Relaxed surfaces of Ag2ZnSnSeS3 (Cm)

Miller indices refer to the conventional cell with roughly a = 8.0 Å, b = 7.9 Å, c = 7.2 Å, beta = 123.6°. A slab's termination, or an adsorbate's site, needn't be the most stable one. Unless it was free, the lattice is the bulk crystal's, which may come from another functional.

A (001) slab (6 Ag, 9 S, 3 Se, 3 Sn and 3 Zn atoms), relaxed in r2SCAN with the first 14 atoms held:
24
Lattice="5.5497 0 0 -0.0947 5.5489 0 0 0 32.8609" pbc="T T F"
S 2.8 2.703 11.555
Se 5.535 0.015 11.698
Ag 1.536 1.451 13.354
Ag 4.031 3.988 13.354
S 0.024 2.752 14.938
S 2.704 5.478 14.938
Zn 1.333 4.146 16.315
Sn 4.189 1.337 16.359
S -0.015 5.47 17.708
Se 2.72 2.782 17.851
Ag 1.311 1.206 19.507
Ag 4.272 4.218 19.507
S -0.016 2.696 21.092
S 2.76 5.519 21.092
Ag 4.132 4.123 8.31
S 2.601 0.178 8.744
S 0.194 2.505 8.75
Zn 4.148 1.369 10.122
Sn 1.351 4.117 10.198
Zn 4.166 1.36 22.5
Sn 1.381 4.097 22.508
S 2.571 2.46 23.883
Se 0.285 0.242 24.048
Ag 4.113 4.074 24.478

A (001) slab (6 Ag, 9 S, 3 Se, 3 Sn and 3 Zn atoms), relaxed in r2SCAN with the first 12 atoms held:
24
Lattice="5.5497 0 0 -0.0947 5.5489 0 0 0 31.2049" pbc="T T F"
S 2.8 2.703 11.555
Se 5.535 0.015 11.698
Ag 1.536 1.451 13.354
Ag 4.031 3.988 13.354
S 0.024 2.752 14.938
S 2.704 5.478 14.938
Zn 1.333 4.146 16.315
Sn 4.189 1.337 16.359
S -0.015 5.47 17.708
Se 2.72 2.782 17.851
Ag 1.311 1.206 19.507
Ag 4.272 4.218 19.507
Ag 1.052 0.887 7.408
Ag 4.586 4.482 7.408
S -0.019 2.635 8.715
S 2.82 5.523 8.715
Zn 4.144 1.382 10.186
Sn 1.365 4.114 10.194
S -0.014 2.694 21.022
S 2.761 5.517 21.022
Zn 4.156 1.37 22.463
Sn 1.402 4.077 22.503
S 2.819 2.684 23.825
Se -0.081 5.536 23.932

A (111) slab (8 Ag, 12 S, 4 Se, 4 Sn and 4 Zn atoms), relaxed in r2SCAN with the first 12 atoms held:
32
Lattice="5.5497 0 0 2.6252 10.3572 0 0 0 26.8847" pbc="T T F"
S 2.711 0.955 11.043
Ag 6.879 9.377 11.584
Se 5.47 7.125 11.979
Zn 1.308 5.115 12.405
S 5.487 3.226 12.721
Ag 1.199 1.06 13.091
S 2.561 9.341 13.794
Sn 4.001 7.401 14.038
S 2.616 5.418 14.34
Ag 4.16 3.483 14.88
Se 2.75 1.232 15.276
Zn 6.763 9.579 15.702
S 2.639 0.253 7.231
S 5.649 6.668 7.456
Sn 6.393 8.791 8.111
Se 5.36 2.547 8.56
Ag 6.55 4.849 8.803
Zn 1.358 0.744 9.103
S 2.772 9.001 9.509
Ag 4.265 6.849 9.575
S 2.755 4.933 10.532
Sn 4.112 2.917 10.726
S 5.556 7.588 15.902
Ag 1.621 5.566 16.783
S 5.394 3.531 17.079
Sn 1.169 1.487 17.274
S 2.706 9.665 17.547
Ag 4.046 7.052 17.666
Zn 3.571 3.78 18.523
Ag 3.952 0.34 18.823
Se 2.613 5.786 19.196
S 2.338 1.951 19.362

A (11-2) slab (8 Ag, 12 S, 4 Se, 4 Sn and 4 Zn atoms), relaxed in r2SCAN with the first 12 atoms held:
32
Lattice="5.5497 0 0 -2.6405 10.3451 0 0 0 27.1259" pbc="T T F"
Zn 1.403 2.871 11.278
S 2.75 4.765 11.61
Ag 1.519 6.868 12.292
S 2.846 9.008 12.68
Sn 4.096 0.64 12.984
Se 0.015 2.689 13.324
Ag 4.013 4.828 13.801
S -0.024 6.817 14.301
Zn -1.333 8.756 14.579
S 2.655 0.305 14.911
Ag 1.424 2.407 15.593
S 2.751 4.548 15.981
S 3.167 5.542 7.641
S 2.826 9.399 7.933
Ag 1.516 3.962 8.175
Zn 2.034 7.415 8.441
Ag 4.016 0.234 9.353
S -0.138 2.897 9.464
Sn -1.237 5.063 9.75
Se 0.136 7.196 10.019
Ag -1.735 9.229 10.237
S 2.545 0.848 11.113
Sn 1.326 6.487 16.306
Se 2.722 8.611 16.57
Ag 3.625 0.245 17.314
S -0.261 2.286 17.498
Zn 4.151 4.41 17.893
S 0.083 6.125 18.324
Ag -0.939 8.386 18.328
Sn 1.675 2.082 18.898
S -0.156 10.323 19.562
Se 2.824 3.99 19.904
